Relaxed structures: amorphous SiO2/HfO2 with an oxide layer of 50% Ac and 50% Ga

Each slab has the added oxide between SiO2 below and HfO2 above. Learned potentials melted, quenched and relaxed it. DFT then relaxed only its middle, for up to 12 steps.

A slab (Ac4Ga4Hf24O108Si24), relaxed in r2SCAN:
164
Lattice="10.5 0 0 0 10.5 0 0 0 29" pbc="T T F"
O 7.487 4.775 5.049
O 4.785 4.361 5.158
O 6.222 2.207 5.321
O 2.153 3.563 5.518
O 9.976 4.324 5.483
O 9.567 6.902 5.514
Si 6.265 3.812 5.607
O 1.538 8.068 5.734
O 0.274 1.742 5.808
Si 8.825 5.439 5.812
O 9.984 9.557 5.903
O 6.051 10.086 5.881
O 8.296 1.01 5.975
Si 3.409 4.463 6.041
Si 0.625 3.317 6.053
O 2.889 5.972 6.063
O 4.306 8.141 6.138
Si 6.728 1.001 6.305
Si 10.488 8.053 6.252
Si 9.77 0.587 6.396
Si 2.859 7.511 6.503
Si 5.507 8.925 6.884
O 6.395 3.799 7.228
O 8.242 5.737 7.299
O 6.797 7.999 7.322
O 0.604 3.731 7.607
O 3.838 4.085 7.575
O 6.477 1.127 7.933
O 0.049 7.833 7.904
O 9.853 0.628 8.003
Si 7.15 6.618 8.116
O 2.609 7.785 8.087
Si 5.287 4.387 8.237
O 4.895 9.647 8.203
O 5.663 5.964 8.304
Si 1.279 8.143 8.938
Si 5.508 0.433 9.016
Si 0.869 3.263 9.188
O 1.165 9.701 9.35
Si 0.012 0.33 9.412
O 4.2 1.329 9.408
O 7.708 7.107 9.529
O 0.731 1.732 9.73
O 2.414 3.511 9.665
O 5.066 3.744 9.72
O 10.202 4.065 9.979
Si 3.803 2.759 10.09
O 6.517 0.208 10.288
O 1.393 7.351 10.37
O 9.286 10.393 10.351
O 8.232 2.268 10.595
O 7.778 4.843 10.772
Si 7.979 0.68 10.94
Si 8.926 3.697 10.93
Si 7.801 6.469 11
O 3.84 6.986 11.341
O 3.714 2.468 11.684
Si 2.321 7.478 11.684
O 9.069 6.988 11.773
O 6.452 6.87 11.865
O 2.415 9.028 12.248
O 7.973 0.332 12.49
O 9.464 3.753 12.458
Si 4.996 6.958 12.48
O 1.875 6.635 13.008
Si 3.314 1.986 13.162
O 4.757 8.414 13.309
O 3.898 0.433 13.408
O 1.717 1.967 13.475
O 4.712 5.648 13.468
Si 3.369 9.362 13.515
O 6.782 2.483 13.636
Ac 9.73 6.247 13.821
Ga 8.471 3.146 13.871
Ga 5.943 4.097 14.081
O 3.971 3.099 14.163
O 1.233 4.492 14.182
Ga 2.808 5.533 14.22
Ac 6.577 10.343 14.188
O 7.751 4.843 14.415
Si 1.026 2.946 14.611
O 7.899 8.177 14.845
O 9.941 2.577 14.897
O 2.841 9.031 14.979
O 5.703 3.94 15.855
O 1.773 2.688 16.037
O 3.26 5.469 15.972
O 0.123 9.713 15.952
O 10.297 7.029 16.097
O 7.664 0.098 16.291
Hf 3.841 3.371 16.311
Hf 8.914 8.728 16.389
Ga 1.738 8.989 16.415
O 4.249 1.468 16.627
Ac 6.882 5.57 17.225
Ac 10.346 1.322 17.253
O 1.902 7.612 17.655
O 9.146 4.715 17.926
Hf 10.486 6.269 17.942
O 8.576 7.367 17.89
O 2.042 10.197 17.902
O 4.605 4.407 17.988
O 5.156 7.073 18.003
O 5.345 9.768 18.128
O 1.622 4.986 18.168
Hf 3.383 6.188 18.227
O 8.87 9.86 18.239
Hf 7.084 0.477 18.281
Hf 3.844 0.677 18.4
O 8.214 2.124 18.394
O 5.598 1.708 19.092
O 3.114 2.422 19.168
O 0.153 2.474 19.336
O 0.085 7.523 19.531
Hf 8.896 3.602 19.595
Hf 5.05 3.488 19.719
Hf 1.644 3.717 19.738
Hf 5.31 8.398 19.665
Hf 8.734 8.529 19.748
Hf 1.709 8.887 19.656
O 6.914 4.358 19.834
O 3.376 7.521 19.789
O 7.012 7.463 19.977
O 7.092 10.036 20.119
O 3.466 4.856 20.173
O 10.443 4.874 20.221
O 0.089 9.968 20.22
O 3.472 10.078 20.155
O 1.741 3.623 21.807
O 5.243 3.62 21.805
O 8.738 3.622 21.804
O 1.745 8.873 21.811
O 5.238 8.871 21.805
O 8.74 8.87 21.808
O 1.74 0.9 22.003
O 5.239 0.899 22.004
O 8.74 0.897 22.002
O 5.241 6.148 21.999
O 8.741 6.15 22.002
O 1.741 6.151 22.002
Hf 3.49 5.036 22.288
Hf 6.99 5.036 22.288
Hf 10.49 5.038 22.289
Hf 3.489 10.285 22.293
Hf 6.988 10.286 22.29
Hf 10.49 10.287 22.292
Hf 1.74 2.373 23.392
Hf 5.24 2.373 23.392
Hf 8.739 2.374 23.389
Hf 1.742 7.622 23.394
Hf 5.241 7.623 23.39
Hf 8.741 7.623 23.393
O 3.488 1.227 23.819
O 6.99 1.228 23.814
O 10.489 1.228 23.817
O 3.491 3.668 23.764
O 6.99 3.67 23.766
O 10.487 3.67 23.763
O 3.492 6.475 23.814
O 6.991 6.477 23.814
O 10.491 6.477 23.816
O 3.493 8.918 23.77
O 6.988 8.919 23.764
O 10.489 8.919 23.767

A slab (Ac4Ga4Hf24O108Si24), relaxed in r2SCAN:
164
Lattice="10.5 0 0 0 10.5 0 0 0 29" pbc="T T F"
O 8.751 1.072 5.115
O 0.899 1.515 5.232
O 9.747 3.645 5.322
O 7.981 8.925 5.392
O 6.188 0.344 5.593
O 3.649 1.097 5.647
O 9.071 6.394 5.599
Si 9.928 2.061 5.702
Si 7.746 10.481 5.832
O 7.373 4.471 5.971
Si 8.949 4.845 6.104
Si 2.13 1.106 6.23
Si 8.864 7.868 6.274
Si 5.07 1.144 6.445
O 10.311 8.581 6.353
O 5.533 2.681 6.611
O 1.906 10.106 6.807
Si 6.373 3.944 7.122
O 9.815 1.931 7.331
O 8.029 0.079 7.438
O 2.064 2.247 7.364
O 5.334 5.141 7.463
Si 0.784 9.171 7.49
O 9.45 4.824 7.661
O 8.181 7.773 7.759
O 4.922 0.519 7.945
O 1.421 7.861 8.175
Si 9.256 0.728 8.27
O 7.304 3.575 8.415
O 10.433 10.126 8.502
O 3.167 4.187 8.612
Si 4.35 5.271 8.731
Si 2.384 2.801 8.827
O 3.718 6.763 8.811
Si 8.531 4.502 8.966
Si 7.929 7.456 9.32
Si 2.21 7.101 9.367
Si 4.628 0.874 9.507
O 7.933 5.871 9.527
O 3.336 1.815 9.649
O 8.679 0.989 9.746
O 1.075 3.035 9.673
O 5.271 5.023 10.004
O 6.497 7.887 10.009
O 1.435 5.949 10.116
O 9.26 3.862 10.245
O 5.836 1.562 10.331
O 9.061 8.131 10.257
O 4.206 10.042 10.283
O 2.508 8.133 10.634
Si 0.095 3.255 10.894
Si 9.02 0.877 11.327
Si 3.549 9.111 11.38
O 10.295 1.814 11.534
Si 5.49 4.852 11.563
Si 6.241 7.712 11.617
Si 6.297 2.057 11.816
O 6.561 3.667 11.808
Si 9.074 8.42 11.872
O 4.792 8.293 12.041
O 9.482 9.995 12.02
O 7.709 1.343 12.152
O 0.675 4.042 12.207
O 6.195 6.179 12.181
O 4.061 4.567 12.262
O 7.499 8.37 12.388
Ac 1.627 6.369 12.523
O 2.625 9.633 12.6
O 10.056 7.5 12.689
O 5.217 1.821 12.988
Ga 4.017 3.119 13.429
O 2.349 2.403 13.527
Si 0.978 3.272 13.701
O 10.175 2.52 14.151
Si 2.627 9.272 14.2
O 2.296 7.733 14.485
O 1.431 4.588 14.622
O 3.953 9.976 14.806
O 4.278 4.146 14.996
O 1.464 10.069 15.13
O 7.061 10.338 15.17
Ac 9.574 0.633 15.297
Ac 6.358 5.464 15.686
Ga 2.664 3.852 15.84
Ga 6.478 8.735 15.761
O 5.085 7.543 15.928
O 7.84 7.486 15.94
Ga 6.386 1.316 15.981
O 7.873 2.395 16.047
Hf 3.016 0.575 16.202
O 4.635 1.797 16.202
O 1.69 2.215 16.191
Ac 1.152 7.855 16.999
O 3.221 9.409 17.447
O 9.6 9.22 17.464
O 2.961 3.901 17.677
O 6.419 9.08 17.702
O 9.932 1.278 17.776
O 6.34 3.839 17.753
O 9.774 6.483 17.792
O 3.078 6.585 17.773
O 6.436 1.264 17.933
O 9.943 3.769 17.864
O 6.392 6.477 17.93
Hf 4.681 7.808 18.038
Hf 8.215 7.777 18.042
Hf 8.22 2.634 18.149
O 2.943 1.347 18.173
Hf 1.099 2.574 18.232
Hf 4.703 2.588 18.31
O 1.17 9.295 19.188
Hf 9.903 10.346 19.29
Hf 9.963 5.244 19.379
Hf 2.874 5.33 19.384
Hf 6.446 10.352 19.42
Hf 6.406 5.162 19.456
Hf 2.877 10.286 19.453
O 1.252 4.028 19.593
O 8.138 4.056 19.59
O 4.657 9.243 19.57
O 8.174 9.232 19.589
O 4.613 4.055 19.66
O 1.068 1.273 19.843
O 8.201 1.299 19.779
O 1.177 6.5 19.832
O 4.663 6.59 19.827
O 8.167 6.561 19.83
O 4.787 1.302 19.878
O 2.921 0.145 21.505
O 6.425 0.144 21.506
O 9.92 0.15 21.508
O 2.919 5.393 21.51
O 6.421 5.395 21.508
O 9.927 5.401 21.513
O 2.922 2.671 21.702
O 6.424 2.671 21.702
O 9.923 2.678 21.699
O 2.922 7.92 21.704
O 6.424 7.921 21.703
O 9.924 7.927 21.701
Hf 1.17 1.56 21.988
Hf 4.672 1.558 21.989
Hf 8.174 1.559 21.991
Hf 1.172 6.808 21.996
Hf 4.672 6.807 21.993
Hf 8.175 6.81 21.992
Hf 2.922 4.143 23.093
Hf 6.423 4.142 23.091
Hf 9.924 4.144 23.094
Hf 2.923 9.394 23.09
Hf 6.425 9.394 23.091
Hf 9.924 9.396 23.092
O 1.171 0.189 23.46
O 4.672 0.186 23.462
O 8.171 0.187 23.466
O 1.171 2.994 23.517
O 4.673 2.994 23.516
O 8.175 2.995 23.519
O 1.173 5.437 23.473
O 4.671 5.436 23.466
O 8.17 5.436 23.463
O 1.173 8.248 23.52
O 4.673 8.245 23.516
O 8.174 8.245 23.519

A slab (Ac4Ga4Hf24O108Si24), relaxed in r2SCAN:
164
Lattice="10.5 0 0 0 10.5 0 0 0 30" pbc="T T F"
O 8.5 3.417 5.181
O 6.526 1.433 5.699
Si 7.221 2.867 6.101
O 3.839 0.305 6.269
O 5.876 3.805 6.314
Si 9.366 3.855 6.571
Si 5.399 0.698 6.666
O 9.153 5.465 6.723
O 0.466 3.497 6.79
O 6.089 9.77 6.933
O 1.533 9.385 7.12
Si 2.679 0.043 7.417
O 3.312 3.668 7.414
O 8.234 2.994 7.453
O 7.688 7.738 7.511
O 1.906 1.447 7.649
Si 4.943 3.433 7.624
Si 1.785 3.06 7.716
Si 8.811 6.591 7.844
O 5.182 1.82 7.856
O 10.291 7.312 8.036
Si 6.584 8.789 8.101
Si 1.046 8.331 8.299
O 2.461 7.602 8.742
O 5.242 8.067 8.723
O 5.672 4.279 8.804
O 3.459 9.999 8.763
O 8.081 5.749 9.041
O 7.314 9.8 9.15
O 1.367 3.552 9.212
Si 3.756 8.474 9.295
O 0.505 9.265 9.513
Si 6.874 4.88 9.759
O 7.444 3.569 10.467
O 8.675 1.284 10.621
Ga 7.308 0.115 10.696
Si 1.043 3.922 10.77
O 6.201 5.743 10.947
O 3.75 8.667 10.852
O 5.455 10.491 10.91
O 9.984 3.608 10.967
O 1.22 5.523 10.961
Ac 3.492 1.463 11.249
Si 8.644 2.773 11.169
Si 0.682 9.232 11.179
O 3.715 6.195 11.518
O 2.016 3.148 11.745
O 1.503 7.919 11.748
O 1.464 0 11.798
Si 2.15 6.443 11.888
Si 4.917 9.262 11.859
O 9.758 9.041 11.975
Si 5.239 6.357 12.084
O 5.699 7.907 12.247
O 7.338 9.97 12.402
O 8.335 2.741 12.78
O 4.975 2.347 12.934
O 4.049 9.94 13.007
Si 8.682 9.513 13.097
O 2.125 6.147 13.488
O 5.338 5.748 13.591
O 9.301 0.398 13.81
Si 8.43 1.747 14.011
O 8.361 8.533 14.339
Ac 2.075 9.986 14.299
Si 5.318 1.971 14.424
O 0.735 4.071 14.357
O 6.952 1.535 14.685
Si 1.744 5.28 14.784
O 4.255 0.979 15.144
O 9.296 2.51 15.215
O 1.397 1.615 15.314
Si 0.398 2.855 15.353
O 5.32 3.271 15.541
O 3.048 4.637 15.527
Hf 5.003 5.375 15.467
O 0.964 6.291 15.764
O 0.214 9.104 15.785
Ga 8.868 9.086 15.964
O 6.736 5.297 16.462
O 4.314 6.838 16.73
O 2.519 8.74 16.742
O 0.618 3.456 16.877
Ac 3.407 2.185 16.97
Ac 7.419 2.753 17.105
Hf 0.719 7.718 17.061
O 9.025 7.588 17.174
O 8.634 10.449 17.175
Si 3.878 8.192 17.507
Ga 7.822 6.235 17.594
O 5.086 9.226 17.614
O 9.016 4.774 17.755
O 5.633 1.442 17.851
Si 0.047 4.495 17.989
O 0.981 5.817 18.312
O 6.824 6.526 19.098
O 3.233 8.248 19.08
O 0.35 8.694 19.069
Hf 9.012 10.106 19.082
Hf 5.651 10.445 19.102
O 3.56 0.544 19.23
O 3.371 3.273 19.219
O 0.446 3.679 19.344
O 6.782 3.783 19.278
O 7.281 9.146 19.363
O 7.919 1.233 19.511
O 0.171 0.791 19.582
O 4.016 5.785 19.588
Hf 2.239 4.916 19.761
Hf 1.904 10.108 19.798
Ga 5.736 5.147 19.951
O 9.016 6.53 20.74
O 5.554 1.195 20.807
Hf 3.779 2.165 20.845
Hf 7.129 2.559 20.811
Hf 7.27 7.657 20.772
Hf 0.338 2.387 20.892
Hf 3.891 7.456 20.898
Hf 0.108 7.577 20.908
O 1.861 6.44 20.982
O 5.317 8.937 21.114
O 2.029 1.132 21.185
O 9.115 9.08 21.242
O 9.018 3.213 21.324
O 5.346 3.701 21.343
O 5.671 6.444 21.33
O 2.001 8.937 21.349
O 1.976 3.674 21.365
O 0.23 2.531 22.977
O 3.727 2.523 22.979
O 7.224 2.527 22.982
O 0.228 7.781 22.978
O 3.729 7.775 22.97
O 7.228 7.779 22.974
O 3.728 5.049 23.166
O 0.227 5.058 23.176
O 7.23 5.054 23.169
O 0.23 10.307 23.165
O 3.73 10.302 23.173
O 7.23 10.306 23.167
Hf 1.975 3.939 23.461
Hf 5.478 3.934 23.46
Hf 8.979 3.941 23.463
Hf 1.979 9.189 23.456
Hf 5.48 9.188 23.457
Hf 8.98 9.19 23.457
Hf 0.23 1.274 24.559
Hf 3.729 1.272 24.563
Hf 7.23 1.272 24.563
Hf 0.229 6.528 24.563
Hf 3.73 6.523 24.554
Hf 7.23 6.525 24.558
O 1.975 2.566 24.935
O 5.474 2.567 24.939
O 8.981 2.566 24.933
O 1.981 7.818 24.929
O 5.478 7.817 24.928
O 8.978 7.819 24.931
O 1.978 0.124 24.985
O 5.482 0.126 24.984
O 8.98 0.124 24.985
O 1.981 5.377 24.987
O 5.479 5.376 24.98
O 8.977 5.378 24.991

A slab (Ac4Ga4Hf24O108Si24), relaxed in r2SCAN:
164
Lattice="10.5 0 0 0 10.5 0 0 0 29" pbc="T T F"
O 1.021 2.878 5.223
O 8.848 3.365 5.203
O 9.662 0.844 5.354
O 3.728 3.622 5.389
O 1.872 5.429 5.41
O 8.555 5.945 5.433
O 8.934 8.699 5.351
O 5.6 1.878 5.691
Si 10.038 2.383 5.743
O 6.349 4.383 5.685
Si 2.183 3.877 5.819
Si 7.954 4.515 5.949
O 3.03 7.819 6.037
Si 5.149 3.364 6.137
Si 8.817 10.15 6.085
Si 9.135 7.288 6.152
O 4.617 9.996 6.206
O 7.244 10.468 6.202
O 0.26 7.228 6.33
Si 1.817 6.752 6.365
Si 5.798 0.552 6.582
Si 4.233 8.568 6.872
O 5.679 7.827 7.067
O 10.024 2.492 7.371
O 2.139 3.711 7.439
O 8.223 7.359 7.511
O 8.171 4.303 7.565
O 9.385 9.998 7.587
O 4.959 3.397 7.765
O 2.187 6.271 7.877
O 5.723 0.973 8.164
Si 6.803 7.678 8.236
Si 9.48 3.697 8.313
O 0.044 4.913 8.415
O 3.749 8.803 8.386
O 1.15 9.013 8.384
Si 1.66 4.864 8.472
Si 5.222 2.317 8.949
Si 10.202 9.527 8.868
O 6.388 6.421 9.185
O 7.022 8.945 9.254
Si 2.478 9.024 9.319
O 9.183 3 9.729
O 9.462 8.336 9.719
O 3.876 2.146 9.806
O 10.315 0.253 9.941
O 2.06 4.622 10.031
O 2.596 10.48 9.999
O 6.225 2.866 10.114
O 8.399 5.311 10.504
O 2.354 7.945 10.497
Si 8.057 8.664 10.497
Si 6.993 6.091 10.645
Si 2.917 1.322 10.784
Si 9.008 3.924 11.04
O 1.647 2.275 11.093
Si 1.513 3.873 11.378
O 7.393 7.479 11.375
O 5.99 5.136 11.486
Si 10.151 10.45 11.537
Si 6.257 3.54 11.6
O 8.588 9.777 11.569
O 10.44 4.178 11.688
O 5.749 10.268 11.762
O 7.862 3.274 12.021
O 0.846 9.474 11.991
Si 2.045 8.354 12.055
O 3.419 0.958 12.3
O 9.948 1.137 12.582
O 3.463 8.908 12.631
Si 4.448 10.185 12.66
O 5.453 2.858 12.805
O 2.188 4.218 12.803
O 1.593 7.089 12.847
Ac 7.419 0.83 13.188
Ga 1.416 5.622 13.781
O 4.997 10.418 14.198
Ac 1.297 1.504 14.382
O 10.271 5.545 14.554
O 1.381 9.72 14.678
Hf 5.139 3.159 14.849
O 6.975 2.524 15.203
O 5.419 4.946 15.19
O 8.67 0.395 15.274
O 2.18 5.405 15.523
O 10.049 3.028 15.645
O 7.684 8.041 15.568
O 4.836 7.495 15.735
Ga 4.8 9.294 15.667
O 3.456 2.756 15.888
Ga 8.549 2.071 16.037
Hf 0.241 4.764 16.26
Ga 3.515 6.393 16.308
Hf 1.386 9.526 16.555
Hf 8.109 9.502 16.643
O 3.432 10.137 16.605
O 0.868 0.905 16.723
Ac 6.923 6.141 16.657
O 6.059 10.014 16.863
O 2.443 7.679 17.206
O 10.016 8.879 17.244
O 9.381 5.44 17.516
O 4.182 5.24 17.651
O 8.385 1.739 17.821
O 5.415 2.349 17.869
Hf 3.222 3.364 17.896
Hf 4.552 0.504 18.075
O 1.252 4.042 18.104
O 2.911 1.536 18.615
O 7.885 8.786 18.574
O 5.988 7.058 18.861
O 1.265 9.582 19.041
Ac 0.374 1.536 19.073
Hf 7.037 2.3 19.12
O 6.726 4.277 19.053
Hf 2.526 8.033 19.135
Hf 9.858 8.605 19.303
O 4.213 9.364 19.281
O 6.245 0.405 19.449
Hf 10.104 5.273 19.423
O 0.872 6.91 19.381
Hf 5.097 5.311 19.531
Hf 6.2 8.847 19.689
O 9.219 3.463 19.933
O 3.838 3.742 19.857
O 8.948 6.821 19.997
O 9.28 10.392 20.025
O 3.722 6.785 20.1
O 5.173 1.681 21.621
O 10.42 1.678 21.601
O 5.17 5.18 21.62
O 10.42 5.173 21.605
O 5.173 8.675 21.619
O 10.421 8.679 21.603
O 2.644 1.677 21.808
O 7.891 1.674 21.805
O 2.646 5.174 21.811
O 7.891 5.176 21.799
O 2.647 8.679 21.81
O 7.892 8.674 21.796
Hf 3.763 3.425 22.106
Hf 9.009 3.426 22.083
Hf 3.763 6.927 22.104
Hf 9.011 6.925 22.083
Hf 3.761 10.428 22.103
Hf 9.009 10.425 22.082
Hf 1.168 1.675 23.191
Hf 6.427 1.673 23.203
Hf 1.172 5.173 23.193
Hf 6.428 5.175 23.2
Hf 1.172 8.676 23.191
Hf 6.429 8.672 23.198
O 2.32 3.423 23.628
O 5.133 3.429 23.58
O 7.576 3.426 23.616
O 10.378 3.425 23.558
O 2.318 6.925 23.62
O 5.132 6.927 23.579
O 7.576 6.925 23.614
O 10.379 6.926 23.558
O 2.317 10.426 23.624
O 5.132 10.428 23.575
O 7.575 10.419 23.616
O 10.376 10.431 23.557

A slab (Ac4Ga4Hf24O108Si24), relaxed in r2SCAN:
164
Lattice="10.5 0 0 0 10.5 0 0 0 29" pbc="T T F"
O 0.058 4.29 5.101
O 0.013 8.662 5.093
O 9.067 2.102 5.209
O 8.322 10.027 5.171
O 1.52 6.485 5.343
O 8.272 7.332 5.366
O 2.578 8.879 5.432
O 6.614 1.457 5.49
O 2.605 4.09 5.466
O 8.034 4.657 5.563
Si 9.034 8.709 5.742
Si 8.101 0.973 5.845
Si 9.26 3.594 5.77
Si 1.323 4.971 5.84
Si 1.286 8.006 5.821
O 4.25 2.17 5.95
O 4.821 10.1 5.856
O 4.728 7.453 5.987
Si 5.319 1.043 6.346
O 4.949 4.838 6.288
Si 3.943 8.838 6.283
Si 3.852 3.66 6.378
Si 8.076 6.075 6.37
Si 5.199 6.271 6.993
O 6.773 6.34 7.254
O 9.481 3.463 7.387
O 1.049 8.034 7.433
O 9.126 8.83 7.367
O 8.233 0.871 7.468
O 1.112 4.947 7.468
O 9.29 6.03 7.451
O 5.707 0.946 7.936
O 3.523 3.583 7.938
O 3.565 8.89 7.862
Si 10.117 4.784 8.091
O 4.507 6.543 8.44
Si 10.39 8.672 8.369
Si 7.152 0.854 8.687
O 1.491 1.993 8.715
O 0.1 10.227 8.797
Si 4.123 8.005 9.096
Si 2.773 2.936 9.187
O 10.248 7.686 9.621
O 7.442 10.018 9.562
Si 0.632 0.972 9.661
O 7.271 2.027 9.745
O 10.01 4.498 9.676
O 3.792 1.896 9.931
O 5.455 8.47 9.862
O 2.475 4.155 10.216
O 3 8.428 10.2
O 10.038 1.923 10.411
O 7.796 7.532 10.546
Si 6.86 8.855 10.502
O 1.527 0.201 10.784
Si 9.748 3.469 10.938
Si 9.386 7.508 10.972
Si 2.616 9.601 11.241
Si 7.238 2.195 11.353
Si 4.137 1.827 11.507
O 8.157 3.536 11.464
O 4.704 5.255 11.48
Si 3.288 4.543 11.625
O 5.693 2.135 11.769
O 9.62 6.158 11.786
O 3.719 0.257 11.947
O 9.69 8.749 11.956
O 6.704 9.271 12.067
O 3.383 3.009 12.285
O 0.111 3.71 12.272
O 7.853 1.111 12.402
O 2.331 5.497 12.54
O 2.198 8.802 12.566
Ga 0.523 5.431 12.786
Ac 6.489 5.954 12.993
Si 7.198 10.335 13.236
Hf 9.863 8.423 13.882
Hf 2.399 10.321 13.921
O 5.918 0.135 14.162
O 2.074 1.699 14.249
O 0.41 6.598 14.234
O 8.424 9.89 14.18
O 4.938 4.891 14.399
O 8.379 7.158 14.417
O 0.57 9.929 14.497
O 7.554 4.41 14.615
Ac 9.884 1.725 15.05
Ac 3.162 6.407 14.95
O 5.595 7.573 15.072
O 3.428 9.544 15.31
Ga 5.276 9.419 15.377
Ga 2.813 2.695 15.579
O 10.117 4.003 15.605
O 2.193 4.374 15.559
Hf 8.97 5.607 15.572
Hf 5.947 4.186 16
O 4.485 2.694 16.248
O 1.394 2.173 16.814
O 7.451 5.532 16.903
O 4.836 5.56 17.039
O 0.359 9.269 17.069
O 5.732 9.291 17.136
O 10.229 6.255 17.169
Hf 6.105 7.237 17.235
O 9.029 1.431 17.26
Hf 0.965 4.397 17.263
O 2.287 6.137 17.302
O 6.619 2.808 17.422
Hf 1.741 0.246 17.598
O 2.768 8.994 17.939
O 3.618 0.874 18.1
Hf 1.2 7.663 18.091
Ga 4.92 2.227 18.189
O 7.788 7.634 18.196
O 9.672 4.119 18.32
Hf 8.241 2.776 18.573
Ac 8.885 9.778 18.561
O 4.875 7.455 18.774
Hf 3.679 5.601 18.91
Hf 8.839 6.023 18.993
Hf 4.481 9.578 18.955
O 1.897 4.323 19.123
O 0.772 0.301 19.221
O 5.865 0.624 19.219
O 4.658 3.818 19.187
O 10.214 7.676 19.422
O 7.402 4.455 19.577
O 2.245 6.982 19.752
O 8.05 1.696 20.26
O 3.137 10.009 20.525
O 0.037 2.313 20.621
O 10.179 5.473 20.658
O 7.994 6.606 20.751
O 8.166 9.437 20.807
O 4.577 5.821 20.867
O 5.481 9.195 20.948
Hf 1.37 0.644 21.148
Hf 1.085 3.989 21.113
Hf 6.069 4.302 21.134
Hf 6.511 0.54 21.216
O 5.374 2.38 21.288
Hf 0.977 7.251 21.37
O 0.518 9.22 21.484
O 2.397 2.54 21.64
Hf 6.648 7.724 21.895
Hf 9.068 2.225 22.058
O 2.013 5.446 22.119
O 7.702 3.72 22.18
Hf 8.857 5.533 22.276
Hf 3.856 9.36 22.351
Hf 9.241 9.504 22.517
O 6.579 5.796 22.582
O 2.56 7.774 22.577
O 7.891 0.682 22.724
O 10.389 0.776 22.669
Hf 3.983 2.131 22.721
O 10.165 3.914 22.701
Hf 3.867 6.033 22.682
O 5.175 0.441 22.842
O 9.94 7.193 22.762
O 2.661 0.423 22.881
O 4.945 7.746 23.115
O 4.314 4.081 23.196
O 7.707 8.482 23.288

A slab (Ac4Ga4Hf24O108Si24), relaxed in r2SCAN:
164
Lattice="10.5 0 0 0 10.5 0 0 0 29" pbc="T T F"
O 4.976 3.59 5.161
O 7.311 4.863 5.213
O 5.118 6.359 5.222
O 6.064 8.851 5.274
O 5.819 0.955 5.363
O 8.28 0.032 5.494
O 0.345 1.408 5.54
O 8.697 2.614 5.467
O 3.318 1.573 5.64
Si 5.746 4.946 5.678
Si 4.845 2.131 5.913
O 3.46 8.271 5.877
Si 6.719 10.214 5.898
Si 9.296 1.217 6.043
Si 8.514 4.124 6.025
O 9.864 5.05 5.971
Si 5.002 7.804 5.951
Si 1.825 1.175 6.218
O 1.703 10.051 6.223
O 1.164 7.209 6.428
Si 2.095 8.552 6.703
Si 0.31 5.913 7.003
O 5.679 4.941 7.31
O 5.481 2.404 7.423
O 1.847 2.175 7.506
O 7.958 3.794 7.522
O 6.62 9.999 7.536
O 5.318 7.782 7.551
O 9.252 0.925 7.673
O 1.253 4.799 7.735
Si 6.4 3.652 7.994
O 9.771 6.56 8.028
O 2.117 8.838 8.302
Si 1.799 3.466 8.484
Si 5.643 9.071 8.485
O 8.858 8.914 8.702
O 4.357 10.012 8.803
O 3.245 4.074 8.964
Si 9.019 10.491 8.975
Si 9.051 7.34 9.249
O 7.588 6.573 9.392
Si 2.913 9.692 9.458
O 6.543 3.539 9.591
O 0.924 2.898 9.727
O 7.729 0.448 9.842
O 10.317 0.339 9.896
O 2.352 0.673 9.871
O 5.99 8.461 9.931
O 5.074 5.86 10.15
Si 0.964 1.373 10.319
Si 3.867 4.764 10.283
Si 6.349 6.927 10.381
O 9.803 7.23 10.643
O 2.999 8.913 10.857
Si 6.014 3.178 11.05
O 4.405 3.413 11.082
O 2.718 5.307 11.278
Si 7.501 0.733 11.414
O 6.127 1.631 11.461
O 0.939 1.613 11.941
O 8.751 1.652 11.893
O 6.8 7.013 11.924
O 6.614 4.097 12.23
Si 2.77 8.57 12.441
O 7.191 10.043 12.382
O 3.709 7.239 12.68
Si 3.105 5.752 12.815
O 1.26 8.26 12.801
Si 10.044 1.591 12.874
Ac 10.148 6.589 12.86
Ga 7.057 8.405 13.074
Ac 3.635 1.719 13.348
O 3.422 9.716 13.441
O 4.247 4.728 13.456
O 10.146 0.241 13.704
Si 5.861 4.261 13.684
O 1.816 5.548 13.726
O 9.978 2.9 13.805
O 8.676 8.23 13.959
O 5.664 2.825 14.399
O 6.594 5.423 14.477
O 5.946 8.502 14.522
O 2.141 2.432 15.06
Hf 9.501 9.603 15.187
Ga 5.782 6.827 15.281
Ga 0.283 2.809 15.428
O 3.93 7.11 15.485
Hf 3.996 9.138 15.465
O 4.096 0.803 15.636
Ac 2.708 4.975 16.044
O 0.32 4.437 16.195
O 10.37 8.189 16.152
O 0.242 1.09 16.291
O 8.287 0.078 16.435
O 2.359 9.568 16.413
Hf 2.244 1.04 16.733
Ac 6.154 1.327 16.788
O 6.316 6.468 16.975
O 5.289 9.366 17.14
O 4.49 3.514 17.561
O 1.924 2.961 17.733
O 1.535 6.194 17.9
O 9.564 2.778 17.979
O 9.447 6.088 17.993
Hf 9.481 0.871 18.129
O 4.162 6.377 18.116
Hf 0.182 7.704 18.064
O 0.333 9.817 18.231
Hf 0.192 4.39 18.338
Hf 5.76 4.954 18.321
Hf 5.543 7.858 18.431
O 7.027 3.477 18.613
O 7.594 0.801 18.934
O 2.646 0.867 18.865
Hf 3.289 2.964 19.273
O 6.798 6.521 19.37
Hf 2.812 6.431 19.598
O 1.727 8.135 19.585
O 1.975 4.512 19.699
Ga 8.62 6.302 19.713
O 5.038 1.661 19.807
O 9.596 7.906 19.906
Hf 1.43 10.124 19.869
O 10.343 0.953 20.046
O 4.597 4.56 19.999
O 4.404 7.988 20.025
Hf 6.937 2.238 20.053
O 9.599 4.684 20.075
O 3.151 6.323 21.65
O 8.398 6.328 21.65
O 3.148 9.839 21.647
O 8.397 9.838 21.646
O 3.148 2.83 21.655
O 8.399 2.826 21.654
O 5.674 2.824 21.844
O 0.421 6.325 21.847
O 0.421 9.829 21.843
O 5.671 9.824 21.847
O 0.424 2.828 21.853
O 5.672 6.321 21.851
Hf 4.555 1.075 22.136
Hf 9.805 1.078 22.138
Hf 4.556 4.571 22.141
Hf 9.807 4.574 22.142
Hf 4.561 8.073 22.137
Hf 9.809 8.078 22.134
Hf 1.892 2.826 23.241
Hf 7.139 2.822 23.236
Hf 1.893 6.325 23.233
Hf 7.144 6.322 23.235
Hf 1.892 9.829 23.231
Hf 7.144 9.826 23.233
O 3.182 1.078 23.609
O 8.431 1.074 23.611
O 3.183 4.576 23.613
O 8.431 4.577 23.61
O 3.185 8.079 23.603
O 8.436 8.079 23.603
O 0.74 1.075 23.665
O 5.988 1.075 23.662
O 0.743 4.579 23.668
O 5.991 4.57 23.666
O 0.746 8.077 23.656
O 5.997 8.073 23.662
